Relaxed structures from a DFT study of interstitial F at the coincidence interface of Al3Sc(111) with Ru(0001)

They can include metastable forms and reference structures, such as a clean host or a free molecule. Learned potentials proposed many of the starting structures, and made any amorphous part.

A periodic cell (Al54FRu52Sc18), relaxed in r2SCAN with the first 25 atoms held:
125
Lattice="8.6688 5.0049 0 -8.6688 5.0049 0 0 0 22.5399" pbc="T T T"
Ru -1.45 5.388 18.533
Ru 0.716 7.213 18.533
Ru -1.947 8.177 18.533
Ru -0.723 2.644 18.589
Ru -3.371 3.463 18.593
Ru 3.981 3.914 18.589
Ru -5.94 4.21 18.589
Ru 1.167 4.574 18.629
Ru 6.015 5.798 18.593
Ru -3.961 6.318 18.629
Ru 3.344 6.512 18.593
Ru 0.113 9.886 18.629
Ru 1.996 1.921 18.665
Al 3.461 2.65 20.705
Al -2.259 2.723 20.696
Al 0.632 2.825 20.705
Al 4.818 5.204 20.696
Al -6.774 5.293 20.705
Al 3.428 7.845 20.696
Al -0.73 5.262 20.84
Al -2.417 7.616 20.84
Al 0.465 7.9 20.84
Sc -3.724 5.145 20.895
Sc 7.648 5.263 20.895
Sc 2.064 5.365 20.895
Al 0.547 1.119 0.628
Al 1.996 3.607 0.632
Sc 4.857 3.613 0.646
Al -5.238 6.114 0.628
Sc 2.001 8.64 0.646
Al -3.781 3.589 0.663
Sc -0.885 3.596 0.65
Al -2.322 6.105 0.667
Al 0.546 6.14 0.666
Al 3.453 6.136 0.656
Al 6.304 6.122 0.659
Al -0.92 8.602 0.668
Al -0.901 1.968 3.015
Sc 1.984 1.963 2.983
Al -5.242 4.463 3.007
Al -2.337 4.458 3.021
Al 0.543 4.461 3.012
Al 3.432 4.467 3.005
Al 6.312 4.46 3.02
Al -3.793 6.968 3.003
Sc -0.901 6.965 3.01
Al 1.988 6.979 3.023
Sc 4.879 6.967 3.007
Al 0.537 9.471 3.003
Al 3.445 2.836 5.332
Al -6.701 5.28 5.328
Al -2.352 2.823 5.381
Al 0.544 2.814 5.381
Sc -3.801 5.318 5.372
Al -0.911 5.302 5.369
Sc 1.986 5.309 5.384
Al 4.88 5.326 5.369
Sc 7.764 5.326 5.384
Al -2.345 7.828 5.357
Al 0.544 7.814 5.361
Al 3.427 7.808 5.369
Al -5.332 6.184 7.55
Al -3.844 3.658 7.731
Sc 4.938 3.705 7.708
Al 0.542 6.13 7.724
Al 3.441 6.132 7.744
Al -2.366 6.19 7.716
Al 6.32 6.213 7.744
Sc 1.936 8.585 7.73
Al -0.893 8.702 7.725
Al 0.532 1.165 7.759
Sc -0.943 3.697 7.755
Al 2.011 3.662 7.752
F -4.95 5.965 9.421
Sc -0.893 7.015 10.011
Sc 1.949 2.004 10.123
Sc 4.843 7.056 10.081
Al -0.922 2.261 10.23
Al 3.62 4.387 10.162
Al 0.509 4.464 10.234
Al -2.541 4.664 10.233
Al 6.526 4.669 10.165
Al 1.94 6.687 10.201
Al 0.477 9.544 10.221
Al -3.668 7.237 10.31
Al -5.626 4.211 10.366
Ru -1.139 1.03 12.319
Ru 0.84 3.043 12.334
Ru -7.049 5.354 12.334
Ru 0.231 5.81 12.325
Ru -2.438 6.464 12.312
Ru -0.467 8.443 12.321
Ru 3.541 2.371 12.367
Ru -1.784 3.74 12.384
Ru 5.495 4.21 12.354
Ru -4.335 4.562 12.385
Ru 2.819 5.071 12.351
Ru 2.288 7.707 12.416
Ru 4.894 6.896 12.549
Ru 1.998 1.911 14.449
Ru -0.659 2.625 14.449
Ru 1.301 4.579 14.435
Ru -1.33 5.353 14.42
Ru -4.018 6.176 14.433
Ru 0.667 7.31 14.429
Ru -2.01 8.065 14.411
Ru 0.035 9.98 14.437
Ru -3.315 3.455 14.506
Ru 3.957 3.859 14.453
Ru -5.971 4.25 14.458
Ru 6.024 5.723 14.482
Ru 3.312 6.524 14.5
Ru -1.068 1.102 16.523
Ru 3.536 2.324 16.526
Ru 0.875 3.044 16.526
Ru -1.771 3.825 16.519
Ru 5.542 4.224 16.515
Ru -4.436 4.668 16.528
Ru 2.825 4.973 16.527
Ru -7.088 5.386 16.526
Ru 0.195 5.745 16.476
Ru -2.452 6.565 16.471
Ru 4.892 6.91 16.523
Ru 2.228 7.703 16.521
Ru -0.422 8.45 16.477

A periodic cell (Al54FRu52Sc18), relaxed in r2SCAN with the first 25 atoms held:
125
Lattice="8.6688 5.0049 0 -8.6688 5.0049 0 0 0 22.5399" pbc="T T T"
Ru -1.45 5.388 18.533
Ru 0.716 7.213 18.533
Ru -1.947 8.177 18.533
Ru -0.723 2.644 18.589
Ru -3.371 3.463 18.593
Ru 3.981 3.914 18.589
Ru -5.94 4.21 18.589
Ru 1.167 4.574 18.629
Ru 6.015 5.798 18.593
Ru -3.961 6.318 18.629
Ru 3.344 6.512 18.593
Ru 0.113 9.886 18.629
Ru 1.996 1.921 18.665
Al 3.461 2.65 20.705
Al -2.259 2.723 20.696
Al 0.632 2.825 20.705
Al 4.818 5.204 20.696
Al -6.774 5.293 20.705
Al 3.428 7.845 20.696
Al -0.73 5.262 20.84
Al -2.417 7.616 20.84
Al 0.465 7.9 20.84
Sc -3.724 5.145 20.895
Sc 7.648 5.263 20.895
Sc 2.064 5.365 20.895
Al 0.543 1.042 0.633
Sc -0.894 3.518 0.645
Al 1.989 3.535 0.625
Sc 4.85 3.533 0.644
Al -5.248 6.039 0.632
Sc 1.994 8.563 0.647
Al -3.79 3.517 0.65
Al -2.324 6.032 0.666
Al 6.292 6.044 0.66
Al 0.538 6.065 0.67
Al 3.445 6.057 0.665
Al -0.926 8.531 0.663
Al -0.913 1.838 3.007
Sc 1.975 1.836 2.989
Al -5.258 4.338 3.01
Al -2.352 4.336 3.012
Al 0.53 4.335 3.007
Al 3.419 4.337 3.002
Al 6.296 4.331 3.014
Al -3.807 6.84 3.005
Sc -0.913 6.84 3.008
Sc 4.862 6.845 2.997
Al 1.976 6.853 3.021
Al 0.531 9.345 3.007
Al -2.353 2.661 5.338
Al 4.846 5.117 5.332
Al 0.524 2.642 5.363
Al 3.411 2.631 5.358
Al -6.712 5.137 5.367
Sc -3.824 5.13 5.376
Al -0.925 5.132 5.361
Sc 1.971 5.136 5.376
Sc 7.743 5.138 5.375
Al -2.373 7.633 5.354
Al 0.535 7.646 5.362
Al 3.414 7.633 5.38
Al 6.231 6.002 7.56
Al 0.487 0.973 7.727
Al -3.842 3.413 7.75
Sc 4.858 3.385 7.706
Sc -0.914 3.512 7.736
Al 1.992 3.454 7.735
Al -5.279 5.923 7.731
Al -2.414 5.91 7.721
Al 0.543 5.939 7.708
Al 3.426 5.906 7.749
Al -0.941 8.424 7.71
Sc 1.929 8.441 7.742
F 6.56 5.724 9.434
Sc 1.933 1.778 10.042
Sc -0.921 6.664 9.992
Al -2.641 4.34 10.138
Sc 4.769 6.71 10.132
Al 3.644 4.074 10.245
Al -5.489 4.189 10.21
Al 0.741 4.372 10.228
Al -3.87 6.667 10.227
Al 1.921 6.667 10.188
Al 0.543 9.275 10.234
Al 6.445 4.013 10.299
Al -0.827 2.336 10.405
Ru 3.536 2.371 12.337
Ru -4.331 4.679 12.294
Ru 2.846 5.121 12.313
Ru -7.075 5.377 12.334
Ru 0.266 5.835 12.302
Ru -2.423 6.606 12.307
Ru -0.515 8.484 12.323
Ru -1.121 1.095 12.443
Ru 0.863 3.056 12.361
Ru -1.741 3.85 12.387
Ru 5.458 4.343 12.442
Ru 2.293 7.768 12.361
Ru 4.917 6.966 12.538
Ru -5.956 4.28 14.437
Ru 1.31 4.617 14.435
Ru -1.324 5.421 14.411
Ru -4.005 6.216 14.425
Ru 0.681 7.335 14.416
Ru -2.022 8.114 14.434
Ru 2.005 1.928 14.451
Ru -0.659 2.672 14.462
Ru -3.316 3.527 14.478
Ru 3.934 3.875 14.458
Ru -8.616 4.995 14.453
Ru 6.014 5.783 14.525
Ru 3.311 6.559 14.482
Ru -1.059 1.122 16.536
Ru 3.538 2.336 16.528
Ru 0.882 3.064 16.524
Ru -1.774 3.856 16.517
Ru 5.531 4.245 16.524
Ru -4.434 4.692 16.522
Ru 2.827 5 16.525
Ru -7.079 5.399 16.529
Ru 0.198 5.765 16.474
Ru -2.456 6.583 16.477
Ru 4.883 6.954 16.52
Ru 2.232 7.722 16.514
Ru -0.416 8.46 16.478

A periodic cell (Al54FRu52Sc18), relaxed in r2SCAN with the first 25 atoms held:
125
Lattice="8.6688 5.0049 0 -8.6688 5.0049 0 0 0 22.5399" pbc="T T T"
Ru -1.45 5.388 18.533
Ru 0.716 7.213 18.533
Ru -1.947 8.177 18.533
Ru -0.723 2.644 18.589
Ru -3.371 3.463 18.593
Ru 3.981 3.914 18.589
Ru -5.94 4.21 18.589
Ru 1.167 4.574 18.629
Ru 6.015 5.798 18.593
Ru -3.961 6.318 18.629
Ru 3.344 6.512 18.593
Ru 0.113 9.886 18.629
Ru 1.996 1.921 18.665
Al 3.461 2.65 20.705
Al -2.259 2.723 20.696
Al 0.632 2.825 20.705
Al 4.818 5.204 20.696
Al -6.774 5.293 20.705
Al 3.428 7.845 20.696
Al -0.73 5.262 20.84
Al -2.417 7.616 20.84
Al 0.465 7.9 20.84
Sc -3.724 5.145 20.895
Sc 7.648 5.263 20.895
Sc 2.064 5.365 20.895
Al 0.527 1.123 0.629
Sc -0.911 3.598 0.646
Al 1.972 3.606 0.631
Sc 4.834 3.614 0.647
Al -5.26 6.116 0.63
Sc 1.978 8.643 0.646
Al -3.807 3.59 0.661
Al -2.346 6.108 0.668
Al 0.523 6.143 0.662
Al 3.429 6.137 0.66
Al 6.281 6.124 0.653
Al -0.943 8.603 0.665
Al -0.94 1.98 3.009
Sc 1.948 1.966 2.993
Al -5.28 4.469 3.009
Al -2.388 4.464 3.01
Al 0.508 4.466 3
Al 3.395 4.465 3.01
Al 6.273 4.463 3.014
Al -3.835 6.974 3.014
Sc -0.941 6.975 3.005
Al 1.949 6.988 3.02
Sc 4.839 6.968 3.003
Al 0.502 9.482 2.996
Al -0.99 5.262 5.298
Al -2.417 2.817 5.374
Al 0.493 2.825 5.376
Al 3.371 2.818 5.375
Al -6.744 5.316 5.358
Sc -3.863 5.318 5.388
Sc 1.939 5.322 5.37
Al 4.828 5.304 5.358
Sc 7.709 5.342 5.36
Al -2.408 7.83 5.364
Al 0.492 7.843 5.356
Al 3.376 7.822 5.366
Al 0.324 6.127 7.495
Al 0.469 1.186 7.736
Sc 4.829 3.64 7.733
Sc -1.002 3.685 7.74
Al -5.32 6.149 7.738
Al 3.465 6.137 7.699
Al -2.436 6.171 7.737
Al 6.262 6.189 7.734
Al -1.01 8.736 7.693
Sc 1.905 8.68 7.71
Al -3.901 3.683 7.759
Al 1.929 3.747 7.792
F 1.013 7.014 9.055
Sc 1.937 2.01 10.056
Al 6.425 4.613 10.136
Sc -0.985 7.029 10.063
Sc 4.778 7.019 10.065
Al -0.997 2.153 10.164
Al -2.607 4.604 10.202
Al -3.851 6.921 10.235
Al -5.605 4.341 10.277
Al 3.69 4.27 10.266
Al 0.279 4.358 10.301
Al 0.369 9.694 10.292
Al 2.064 6.4 10.443
Ru -1.139 1.022 12.314
Ru 3.539 2.354 12.344
Ru -4.327 4.599 12.337
Ru -7.035 5.378 12.346
Ru 0.263 5.794 12.322
Ru -2.418 6.475 12.31
Ru -0.45 8.428 12.322
Ru 0.855 3.022 12.357
Ru -1.747 3.754 12.355
Ru 5.515 4.199 12.377
Ru 2.868 5.031 12.427
Ru 2.311 7.745 12.397
Ru 4.911 6.905 12.535
Ru -0.654 2.624 14.443
Ru 1.303 4.568 14.448
Ru -1.323 5.357 14.418
Ru -4.004 6.179 14.438
Ru 0.687 7.309 14.423
Ru -1.995 8.057 14.415
Ru 0.048 9.978 14.436
Ru 2.007 1.908 14.458
Ru -3.311 3.467 14.482
Ru 3.98 3.836 14.47
Ru -5.954 4.257 14.46
Ru 6.024 5.722 14.479
Ru 3.329 6.541 14.5
Ru -1.065 1.101 16.52
Ru 3.541 2.316 16.531
Ru 0.876 3.038 16.53
Ru -1.769 3.826 16.514
Ru 5.553 4.224 16.521
Ru -4.428 4.666 16.525
Ru 2.834 4.975 16.528
Ru -7.083 5.385 16.527
Ru 0.199 5.746 16.477
Ru -2.445 6.562 16.474
Ru 4.901 6.918 16.52
Ru 2.234 7.706 16.521
Ru -0.412 8.449 16.476

A periodic cell (Al54FRu52Sc18), relaxed in r2SCAN with the first 25 atoms held:
125
Lattice="8.6688 5.0049 0 -8.6688 5.0049 0 0 0 22.5399" pbc="T T T"
Ru -1.45 5.388 18.533
Ru 0.716 7.213 18.533
Ru -1.947 8.177 18.533
Ru -0.723 2.644 18.589
Ru -3.371 3.463 18.593
Ru 3.981 3.914 18.589
Ru -5.94 4.21 18.589
Ru 1.167 4.574 18.629
Ru 6.015 5.798 18.593
Ru -3.961 6.318 18.629
Ru 3.344 6.512 18.593
Ru 0.113 9.886 18.629
Ru 1.996 1.921 18.665
Al 3.461 2.65 20.705
Al -2.259 2.723 20.696
Al 0.632 2.825 20.705
Al 4.818 5.204 20.696
Al -6.774 5.293 20.705
Al 3.428 7.845 20.696
Al -0.73 5.262 20.84
Al -2.417 7.616 20.84
Al 0.465 7.9 20.84
Sc -3.724 5.145 20.895
Sc 7.648 5.263 20.895
Sc 2.064 5.365 20.895
Al 0.552 1.161 0.624
Sc -0.88 3.638 0.649
Al 2.002 3.647 0.635
Sc 4.863 3.658 0.645
Al -5.231 6.158 0.626
Al 3.457 6.18 0.648
Sc 2.005 8.685 0.642
Al -3.775 3.634 0.671
Al -2.319 6.146 0.667
Al 0.549 6.184 0.659
Al 6.31 6.165 0.652
Al -0.913 8.644 0.672
Al -0.888 2.032 3.006
Sc 1.997 2.031 2.986
Al -5.226 4.537 3.001
Al -2.325 4.53 3.021
Al 0.552 4.532 3.005
Al 3.446 4.531 3.007
Al 6.326 4.531 3.016
Al -3.782 7.041 3.002
Sc -0.893 7.037 3.007
Sc 4.891 7.032 2.997
Al 1.998 7.051 3.008
Al 0.551 9.541 3.005
Al 3.432 7.925 5.333
Al -2.334 2.922 5.362
Al 0.548 2.92 5.356
Al 3.439 2.917 5.356
Al -6.675 5.427 5.357
Sc -3.784 5.437 5.365
Al -0.892 5.414 5.364
Sc 1.994 5.418 5.36
Al 4.889 5.42 5.367
Sc 7.778 5.422 5.392
Al -2.337 7.927 5.36
Al 0.547 7.917 5.353
Al -3.746 3.811 7.625
Sc -0.896 3.8 7.736
Al 2.015 3.797 7.678
Sc 4.931 3.777 7.712
Al 3.452 6.23 7.683
Al -2.331 6.301 7.72
Sc 1.986 8.779 7.674
Al 0.543 1.288 7.755
Al -5.219 6.275 7.789
Al 0.584 6.269 7.771
Al 6.317 6.332 7.763
Al -0.87 8.829 7.76
F 2.715 8.433 9.635
Sc 1.929 2.331 10.049
Sc -3.98 2.393 10.043
Al 3.716 4.626 10.137
Sc -0.928 7.178 10.06
Al -1.025 2.297 10.21
Al -2.608 4.83 10.214
Al 6.383 4.854 10.181
Al -3.758 7.305 10.238
Al 0.205 4.516 10.283
Al -8.335 4.843 10.31
Al 1.838 6.507 10.346
Al -5.443 5.033 10.372
Ru -1.135 1.016 12.312
Ru 3.54 2.265 12.339
Ru 0.809 3.035 12.344
Ru -1.808 3.722 12.331
Ru -2.455 6.46 12.313
Ru -0.415 8.424 12.349
Ru 5.511 4.108 12.361
Ru -4.35 4.519 12.42
Ru 2.792 4.992 12.36
Ru -7.053 5.361 12.358
Ru 0.214 5.785 12.38
Ru 4.885 6.8 12.444
Ru 2.246 7.673 12.458
Ru -0.682 2.616 14.442
Ru 3.961 3.818 14.441
Ru 1.293 4.549 14.45
Ru -1.361 5.324 14.424
Ru -4.01 6.156 14.449
Ru -1.995 8.04 14.418
Ru 0.032 9.973 14.447
Ru 1.987 1.903 14.452
Ru -3.316 3.392 14.478
Ru -5.975 4.226 14.472
Ru 6.012 5.694 14.467
Ru 3.317 6.499 14.477
Ru 0.672 7.29 14.46
Ru -1.079 1.096 16.521
Ru 3.533 2.31 16.523
Ru 0.864 3.029 16.528
Ru -1.785 3.807 16.518
Ru 5.541 4.211 16.514
Ru -4.427 4.641 16.521
Ru 2.83 4.961 16.523
Ru -7.089 5.38 16.528
Ru 0.185 5.726 16.483
Ru -2.452 6.552 16.478
Ru 4.89 6.889 16.516
Ru 2.238 7.685 16.525
Ru -0.422 8.445 16.486

A periodic cell (Al54FRu52Sc18), relaxed in r2SCAN with the first 25 atoms held:
125
Lattice="8.6688 5.0049 0 -8.6688 5.0049 0 0 0 22.5399" pbc="T T T"
Ru -1.45 5.388 18.533
Ru 0.716 7.213 18.533
Ru -1.947 8.177 18.533
Ru -0.723 2.644 18.589
Ru -3.371 3.463 18.593
Ru 3.981 3.914 18.589
Ru -5.94 4.21 18.589
Ru 1.167 4.574 18.629
Ru 6.015 5.798 18.593
Ru -3.961 6.318 18.629
Ru 3.344 6.512 18.593
Ru 0.113 9.886 18.629
Ru 1.996 1.921 18.665
Al 3.461 2.65 20.705
Al -2.259 2.723 20.696
Al 0.632 2.825 20.705
Al 4.818 5.204 20.696
Al -6.774 5.293 20.705
Al 3.428 7.845 20.696
Al -0.73 5.262 20.84
Al -2.417 7.616 20.84
Al 0.465 7.9 20.84
Sc -3.724 5.145 20.895
Sc 7.648 5.263 20.895
Sc 2.064 5.365 20.895
Al 0.564 1.123 0.628
Sc -0.867 3.6 0.645
Al 2.014 3.611 0.632
Sc 4.877 3.617 0.646
Al -5.221 6.12 0.631
Sc 2.018 8.646 0.646
Al -3.763 3.594 0.663
Al -2.306 6.11 0.665
Al 0.562 6.146 0.664
Al 3.47 6.14 0.653
Al 6.323 6.128 0.661
Al -0.901 8.609 0.669
Al -0.873 1.975 3.009
Sc 2.015 1.97 2.989
Al -5.215 4.473 3.008
Al -2.31 4.468 3.012
Al 0.575 4.473 3.001
Al 3.467 4.47 3.007
Al 6.344 4.471 3.017
Al -3.766 6.981 3.006
Sc -0.873 6.978 3.003
Al 2.018 6.99 3.019
Sc 4.906 6.974 3.005
Al 0.568 9.483 3.004
Al -0.868 5.309 5.337
Al -2.321 2.825 5.365
Al 0.588 2.827 5.36
Al 3.47 2.826 5.36
Al -6.648 5.323 5.359
Sc -3.769 5.324 5.362
Sc 2.039 5.322 5.367
Al 4.921 5.327 5.369
Sc 7.805 5.338 5.39
Al -2.318 7.84 5.356
Al 0.592 7.839 5.353
Al 3.473 7.828 5.372
Al -2.362 6.218 7.648
Al 0.634 6.215 7.64
Sc -0.867 3.691 7.677
Sc 4.949 3.699 7.723
Al -5.197 6.163 7.716
Al 3.512 6.17 7.734
Al -0.848 8.703 7.74
Sc 2.024 8.674 7.73
Al 0.569 1.192 7.755
Al -3.761 3.709 7.78
Al 2.048 3.711 7.781
Al 6.384 6.215 7.752
F -0.843 4.707 9.608
Sc 2.082 1.938 10.049
Sc -0.857 6.946 10.02
Al 2.02 6.772 10.136
Sc 4.953 7.012 10.098
Al 3.738 4.356 10.212
Al 6.574 4.572 10.184
Al -3.721 7.055 10.205
Al 0.551 9.48 10.228
Al -0.778 2.125 10.255
Al -5.509 4.312 10.275
Al -2.715 4.641 10.308
Al 0.908 4.456 10.355
Ru 3.545 2.332 12.324
Ru 0.822 2.99 12.324
Ru 2.81 5.071 12.336
Ru -7.06 5.358 12.34
Ru -2.424 6.465 12.303
Ru -0.484 8.433 12.305
Ru -1.184 1.024 12.365
Ru -1.826 3.69 12.39
Ru 5.481 4.218 12.367
Ru -4.369 4.596 12.396
Ru 0.248 5.84 12.357
Ru 2.259 7.72 12.396
Ru 4.877 6.883 12.561
Ru 1.996 1.909 14.446
Ru 3.94 3.843 14.437
Ru 1.292 4.568 14.432
Ru -1.335 5.346 14.407
Ru -4.018 6.188 14.436
Ru 0.663 7.316 14.431
Ru -2.019 8.062 14.412
Ru 0.032 9.978 14.437
Ru -0.67 2.621 14.453
Ru -3.334 3.457 14.504
Ru -5.985 4.25 14.461
Ru 6.003 5.717 14.496
Ru 3.291 6.526 14.5
Ru -1.075 1.1 16.525
Ru 3.531 2.323 16.527
Ru 0.87 3.04 16.525
Ru -1.776 3.824 16.52
Ru 5.531 4.216 16.518
Ru -4.441 4.67 16.528
Ru 2.819 4.97 16.524
Ru -7.093 5.387 16.529
Ru 0.191 5.74 16.475
Ru -2.453 6.561 16.469
Ru 4.881 6.91 16.523
Ru 2.222 7.703 16.525
Ru -0.428 8.448 16.475

A slab (Al54FRu52Sc18), relaxed in r2SCAN with the first 25 atoms held:
125
Lattice="8.6688 5.0049 0 -8.6688 5.0049 0 0 0 33.41" pbc="T T F"
Ru -1.451 5.388 12.631
Ru 0.715 7.212 12.631
Ru -1.948 8.176 12.631
Ru -0.724 2.643 12.686
Ru -3.372 3.462 12.69
Ru 3.98 3.913 12.686
Ru -5.941 4.21 12.686
Ru 1.166 4.573 12.726
Ru 6.014 5.797 12.69
Ru -3.962 6.317 12.726
Ru 3.343 6.512 12.69
Ru 0.112 9.886 12.726
Ru 1.995 1.92 12.762
Al 3.46 2.649 14.802
Al -2.259 2.723 14.794
Al 0.631 2.825 14.802
Al 4.817 5.203 14.794
Al -6.775 5.292 14.802
Al 3.427 7.845 14.794
Al -0.731 5.261 14.937
Al -2.418 7.616 14.937
Al 0.465 7.899 14.937
Sc -3.725 5.145 14.993
Sc 7.647 5.262 14.993
Sc 2.063 5.365 14.993
Ru -1.111 1.146 6.503
Ru 3.547 2.308 6.501
Ru 0.882 3.063 6.5
Ru -1.789 3.835 6.504
Ru 5.547 4.231 6.503
Ru -4.45 4.615 6.503
Ru 2.883 4.992 6.503
Ru -7.11 5.382 6.5
Ru 0.206 5.763 6.499
Ru -2.447 6.548 6.5
Ru 4.885 6.921 6.504
Ru 2.225 7.691 6.504
Ru -0.441 8.453 6.5
Ru 1.996 1.917 8.514
Ru -0.673 2.674 8.517
Ru -3.346 3.463 8.523
Ru 3.986 3.85 8.519
Ru -5.995 4.233 8.517
Ru 1.317 4.597 8.514
Ru -1.354 5.377 8.507
Ru 6.005 5.769 8.523
Ru -4.012 6.169 8.516
Ru 3.328 6.527 8.523
Ru 0.673 7.295 8.507
Ru -2.001 8.094 8.507
Ru 0.014 9.999 8.514
Ru -1.085 1.122 10.612
Ru 3.532 2.323 10.616
Ru 0.874 3.05 10.615
Ru -1.797 3.832 10.608
Ru 5.547 4.246 10.609
Ru -4.445 4.656 10.613
Ru 2.841 4.984 10.613
Ru -7.094 5.389 10.616
Ru 0.192 5.745 10.581
Ru -2.46 6.573 10.581
Ru 4.884 6.925 10.595
Ru 2.233 7.689 10.608
Ru -0.419 8.456 10.58
Al 0.55 1.097 17.285
Al -3.78 3.57 17.308
Sc -0.883 3.573 17.296
Al 1.998 3.585 17.282
Sc 4.859 3.59 17.299
Al -5.238 6.095 17.283
Al -2.322 6.084 17.318
Al 0.547 6.119 17.315
Al 3.454 6.114 17.306
Al 6.306 6.101 17.308
Al -0.917 8.585 17.319
Sc 2.002 8.621 17.292
Al -0.899 1.929 19.671
Sc 1.993 1.93 19.655
Al -5.235 4.43 19.667
Al -2.332 4.422 19.684
Al 0.547 4.428 19.663
Al 3.439 4.425 19.672
Al 6.316 4.421 19.682
Al -3.79 6.93 19.672
Sc -0.9 6.931 19.664
Al 1.99 6.944 19.67
Sc 4.883 6.929 19.658
Al 0.545 9.434 19.667
Al -2.339 2.761 22.034
Al 0.538 2.766 22.036
Al 3.43 2.763 22.046
Al -6.684 5.273 22.03
Al -0.903 5.266 22.039
Sc 1.985 5.262 22.028
Al 4.877 5.26 22.041
Sc 7.772 5.268 22.046
Al -2.352 7.77 22.033
Al 0.54 7.764 22.018
Al 3.43 7.771 22.011
Sc -3.802 5.27 22.051
Sc 1.972 8.596 24.322
Al -3.8 3.607 24.404
Sc -0.915 3.601 24.387
Al 1.973 3.607 24.441
Sc 4.87 3.589 24.408
Al -2.34 6.092 24.399
Al 0.59 6.075 24.434
Al 3.419 6.108 24.378
Al 6.363 6.082 24.438
Al -0.903 8.631 24.428
Al 0.537 1.087 24.47
Al -5.204 6.072 24.5
Al 3.333 4.632 26.704
Sc -0.883 6.94 26.699
Sc 4.893 6.938 26.695
Sc 2.051 1.942 26.85
Al -5.238 4.317 26.772
Al -0.894 1.91 26.917
Al 0.555 4.446 26.896
Al 6.359 4.435 26.869
Al -2.383 4.467 26.88
Al -3.665 6.891 26.915
Al 1.973 6.956 26.891
Al 0.532 9.459 26.882
F -4.963 7.131 28.156

A slab (Al54FRu52Sc18), relaxed in r2SCAN with the first 25 atoms held:
125
Lattice="8.6688 5.0049 0 -8.6688 5.0049 0 0 0 33.41" pbc="T T F"
Ru -1.451 5.388 12.631
Ru 0.715 7.212 12.631
Ru -1.948 8.176 12.631
Ru -0.724 2.643 12.686
Ru -3.372 3.462 12.69
Ru 3.98 3.913 12.686
Ru -5.941 4.21 12.686
Ru 1.166 4.573 12.726
Ru 6.014 5.797 12.69
Ru -3.962 6.317 12.726
Ru 3.343 6.512 12.69
Ru 0.112 9.886 12.726
Ru 1.995 1.92 12.762
Al 3.46 2.649 14.802
Al -2.259 2.723 14.794
Al 0.631 2.825 14.802
Al 4.817 5.203 14.794
Al -6.775 5.292 14.802
Al 3.427 7.845 14.794
Al -0.731 5.261 14.937
Al -2.418 7.616 14.937
Al 0.465 7.899 14.937
Sc -3.725 5.145 14.993
Sc 7.647 5.262 14.993
Sc 2.063 5.365 14.993
Ru -1.111 1.146 6.503
Ru 3.547 2.308 6.501
Ru 0.882 3.063 6.5
Ru -1.789 3.835 6.504
Ru 5.547 4.231 6.504
Ru -4.45 4.615 6.504
Ru 2.883 4.991 6.503
Ru -7.111 5.382 6.5
Ru 0.207 5.763 6.499
Ru -2.447 6.547 6.5
Ru 4.885 6.921 6.505
Ru 2.225 7.691 6.505
Ru -0.44 8.453 6.5
Ru 1.996 1.917 8.514
Ru -0.673 2.674 8.517
Ru -3.346 3.463 8.523
Ru 3.986 3.849 8.519
Ru -5.995 4.233 8.517
Ru 1.317 4.597 8.515
Ru -1.354 5.377 8.507
Ru 6.005 5.769 8.523
Ru -4.012 6.169 8.516
Ru 3.328 6.527 8.523
Ru 0.674 7.295 8.507
Ru -2.001 8.093 8.507
Ru 0.014 9.999 8.514
Ru -1.085 1.122 10.612
Ru 3.532 2.323 10.616
Ru 0.874 3.05 10.616
Ru -1.798 3.832 10.608
Ru 5.548 4.246 10.61
Ru -4.445 4.656 10.614
Ru 2.841 4.984 10.613
Ru -7.094 5.39 10.616
Ru 0.192 5.745 10.581
Ru -2.46 6.573 10.581
Ru 4.884 6.924 10.595
Ru 2.233 7.689 10.608
Ru -0.419 8.456 10.58
Al 0.551 1.097 17.28
Al -3.779 3.569 17.306
Sc -0.881 3.573 17.293
Al 1.998 3.586 17.284
Sc 4.859 3.588 17.295
Al -5.237 6.094 17.283
Al -2.321 6.082 17.321
Al 0.547 6.119 17.319
Al 3.453 6.113 17.308
Al 6.305 6.1 17.305
Al -0.917 8.582 17.318
Sc 2.003 8.618 17.299
Al -0.898 1.927 19.66
Sc 1.994 1.923 19.65
Al -5.235 4.425 19.673
Al -2.331 4.421 19.679
Al 0.551 4.43 19.663
Al 3.44 4.425 19.675
Al 6.314 4.421 19.676
Al -3.789 6.929 19.669
Sc -0.896 6.934 19.673
Al 1.991 6.942 19.685
Sc 4.88 6.93 19.655
Al 0.547 9.432 19.67
Al -2.349 2.756 22.018
Al 0.541 2.764 22.007
Al 3.439 2.76 22.03
Al -6.681 5.26 22.037
Sc -3.786 5.265 22.046
Al -0.904 5.271 22.035
Al 4.876 5.264 22.039
Sc 7.765 5.262 22.029
Al -2.352 7.77 22.04
Al 3.429 7.769 22.033
Sc 1.979 5.268 22.051
Al 0.542 7.768 22.05
Sc -0.916 3.588 24.322
Al 0.531 1.1 24.377
Al -3.79 3.623 24.427
Al 1.979 3.606 24.404
Sc 4.862 3.6 24.386
Al -5.195 6.081 24.437
Al 3.441 6.092 24.399
Al 6.369 6.073 24.433
Al -0.916 8.612 24.444
Sc 1.983 8.595 24.408
Al -2.353 6.09 24.472
Al 0.578 6.071 24.502
Sc 2.006 1.931 26.694
Sc 4.897 6.938 26.698
Al 0.446 9.636 26.705
Al 0.542 4.317 26.772
Al -0.915 1.949 26.887
Al -5.197 4.434 26.867
Al 6.334 4.444 26.896
Al -2.355 4.451 26.883
Al 3.397 4.466 26.881
Al -3.782 6.913 26.917
Sc -0.839 6.945 26.853
Al 2.114 6.892 26.919
F 0.815 7.133 28.159
